Relaxed structures: I4/mmm K2MgH4(001) on Pnnm Bi2O2S(011)

3 cells of K2MgH4(001) on 1 of Bi2O2S(011), with [010] along [100]; the film is strained by +4.7% and −2.9% in the plane and −0.1% along its normal. The learned potential PET-MAD placed the film on the substrate, for up to three pairs of terminations. DFT then relaxed up to 6 Å on each side of the interface, with the rest of the substrate held and the rest of the film rigid, and the same atoms of each slab alone.

The interface (28 Bi, 36 H, 18 K, 9 Mg, 28 O and 14 S atoms), relaxed in r2SCAN+rVV10:
133
Lattice="3.8705 0 0 0 12.5233 0 0 0 57.6" pbc="T T F"
Bi 1.623 3.752 7.016
Bi 0.309 10.02 7.014
O 3.711 2.484 7.144
O 2.091 8.745 7.137
S 0.035 5.553 8.184
S 1.916 11.811 8.181
O 1.766 2.826 8.955
O 0.169 9.087 8.952
Bi 2.125 7.905 9.147
Bi 3.677 1.646 9.156
Bi 1.602 4.603 10.586
Bi 0.339 10.862 10.585
O 3.691 3.263 10.84
O 2.115 9.522 10.841
S 1.966 0.337 11.822
S 3.84 6.598 11.825
O 1.712 3.803 12.688
O 0.223 10.064 12.688
Bi 3.556 2.601 13.075
Bi 2.25 8.863 13.075
Bi 1.621 5.611 14.121
Bi 0.315 11.873 14.121
O 3.647 4.41 14.507
O 2.159 10.671 14.507
S 1.935 1.563 15.423
S 0 7.824 15.423
O 1.712 4.978 16.339
O 0.223 11.239 16.339
Bi 3.556 3.776 16.726
Bi 2.25 10.037 16.726
Bi 0.315 0.524 17.772
Bi 1.621 6.786 17.772
O 3.647 5.584 18.159
O 2.159 11.846 18.159
S 1.935 2.737 19.075
S 0 8.999 19.075
O 1.712 6.152 19.991
O 0.223 12.414 19.991
Bi 3.556 4.95 20.377
Bi 2.25 11.212 20.377
Bi 0.315 1.699 21.423
Bi 1.621 7.961 21.423
O 2.159 0.497 21.81
O 3.647 6.759 21.81
S 1.935 3.912 22.726
S 0 10.174 22.726
O 0.223 1.065 23.642
O 1.712 7.327 23.642
Bi 3.556 6.125 24.029
Bi 2.25 12.387 24.029
Bi 0.315 2.874 25.075
Bi 1.621 9.136 25.075
O 2.159 1.672 25.461
O 3.647 7.934 25.461
S 0.077 11.433 26.333
S 1.925 5.082 26.35
O 0.181 2.186 27.292
O 1.74 8.468 27.306
Bi 2.2 0.876 27.539
Bi 3.609 7.246 27.61
Bi 0.154 3.871 28.837
Bi 1.693 10.115 29.021
O 2.093 2.725 29.09
O 3.675 8.958 29.158
S 1.924 6.155 30.045
S 0.107 0.028 30.069
O 0.152 3.143 30.939
Bi 2.101 1.859 31.067
O 1.829 9.493 31.098
Bi 3.234 7.926 31.306
K 0.226 10.71 32.841
K 0.277 5.083 32.878
H 2.09 7.462 33.012
H 2.147 3.316 33.442
H 2.136 12.373 33.473
K 0.197 1.569 33.761
Mg 2.124 7.748 35.048
H 0.19 7.761 35.004
H 2.137 9.894 35.027
H 2.136 5.656 35.141
H 0.209 3.607 35.384
Mg 2.144 3.64 35.41
H 0.203 12.005 35.374
Mg 2.138 11.976 35.379
H 2.139 1.56 35.572
K 0.2 5.781 37.132
H 2.129 7.796 37.072
K 0.198 9.795 37.074
K 0.205 1.533 37.346
H 2.137 11.836 37.33
H 2.142 3.74 37.364
H 0.205 1.528 39.987
K 2.141 3.615 40.037
H 0.205 5.702 39.987
K 2.141 7.79 40.037
H 0.205 9.877 39.987
K 2.141 11.964 40.037
Mg 0.205 1.528 41.984
H 2.141 1.528 41.984
H 0.205 3.615 41.984
Mg 0.205 5.702 41.984
H 2.141 5.702 41.984
H 0.205 7.79 41.984
Mg 0.205 9.877 41.984
H 2.141 9.877 41.984
H 0.205 11.964 41.984
K 2.141 3.615 43.931
K 2.141 7.79 43.931
K 2.141 11.964 43.931
H 0.205 1.528 43.981
H 0.205 5.702 43.981
H 0.205 9.877 43.981
K 0.2 1.524 46.742
H 2.139 3.614 46.673
K 0.2 5.699 46.742
H 2.139 7.788 46.673
K 0.2 9.873 46.742
H 2.139 11.963 46.673
H 0.203 3.619 48.643
H 0.203 7.794 48.643
H 0.203 11.968 48.643
H 2.14 1.529 48.655
Mg 2.137 3.614 48.664
H 2.14 5.703 48.655
Mg 2.137 7.789 48.664
H 2.14 9.877 48.655
Mg 2.137 11.963 48.664
K 0.202 1.522 50.595
H 2.135 3.61 50.64
K 0.202 5.697 50.595
H 2.135 7.784 50.64
K 0.202 9.871 50.595
H 2.135 11.959 50.64

The strained slab of I4/mmm K2MgH4(001) alone (36 H, 18 K and 9 Mg atoms), relaxed in r2SCAN+rVV10:
63
Lattice="3.8705 0 0 0 12.5233 0 0 0 30.72" pbc="T T F"
H 2.14 3.611 6.709
H 2.144 7.787 6.711
H 2.141 11.96 6.714
K 0.207 1.519 6.755
K 0.211 5.699 6.753
K 0.212 9.875 6.758
H 2.144 1.528 8.697
H 0.207 3.621 8.706
Mg 2.143 3.616 8.683
H 2.146 5.707 8.693
H 0.211 7.794 8.707
Mg 2.149 7.787 8.683
H 2.146 9.877 8.695
H 0.209 11.966 8.708
Mg 2.145 11.962 8.686
K 0.208 1.526 10.606
K 0.208 5.703 10.603
K 0.21 9.875 10.6
H 2.144 3.617 10.672
H 2.148 7.79 10.672
H 2.144 11.963 10.675
H 0.213 1.527 13.358
K 2.148 3.614 13.408
H 0.213 5.701 13.358
K 2.148 7.788 13.408
H 0.213 9.876 13.358
K 2.148 11.963 13.408
Mg 0.213 1.527 15.355
H 2.148 1.527 15.355
H 0.213 3.614 15.355
Mg 0.213 5.701 15.355
H 2.148 5.701 15.355
H 0.213 7.788 15.355
Mg 0.213 9.876 15.355
H 2.148 9.876 15.355
H 0.213 11.963 15.355
K 2.148 3.614 17.302
K 2.148 7.788 17.302
K 2.148 11.963 17.302
H 0.213 1.527 17.352
H 0.213 5.701 17.352
H 0.213 9.876 17.352
H 2.146 3.612 20.044
H 2.146 7.787 20.044
H 2.146 11.961 20.044
K 0.207 1.523 20.113
K 0.207 5.698 20.113
K 0.207 9.872 20.113
H 2.147 1.527 22.026
H 0.21 3.618 22.014
Mg 2.144 3.613 22.035
H 2.147 5.702 22.026
H 0.21 7.793 22.014
Mg 2.144 7.787 22.035
H 2.147 9.876 22.026
H 0.21 11.967 22.014
Mg 2.144 11.962 22.035
K 0.209 1.521 23.966
H 2.142 3.608 24.011
K 0.209 5.695 23.966
H 2.142 7.783 24.011
K 0.209 9.87 23.966
H 2.142 11.957 24.011
